Relaxed structures: F-43m GaP(110) on F-43m GaAs(110)

1 cell of GaP(110) on 1 of GaAs(110), with [1-10] along [1-10]; the film is strained by +4.0% and +4.0% in the plane and −1.7% along its normal. The learned potential PET-MAD placed the film on the substrate, for up to three pairs of terminations. DFT then relaxed up to 6 Å on each side of the interface, with the rest of the substrate held and the rest of the film rigid, and the same atoms of each slab alone.

The strained slab of F-43m GaP(110) alone (10 Ga and 10 P atoms), relaxed in r2SCAN+rVV10:
20
Lattice="3.9949 0 0 0 5.6497 0 0 0 30.72" pbc="T T F"
P 3.984 1.258 6.721
Ga 1.988 2.377 7.293
P 1.991 4.211 8.75
Ga 3.991 5.576 8.695
P 3.99 1.354 10.632
Ga 1.994 2.744 10.657
P 1.992 4.198 12.528
Ga 3.988 5.579 12.527
P 3.99 1.373 14.417
Ga 1.991 2.754 14.417
P 1.992 4.198 16.306
Ga 3.988 5.579 16.306
P 3.99 1.373 18.195
Ga 1.991 2.754 18.195
P 1.996 4.177 20.091
Ga 3.993 5.566 20.065
P 0.001 1.383 21.971
Ga 2 2.749 22.027
Ga 3.992 5.197 23.426
P 1.996 4.079 23.999
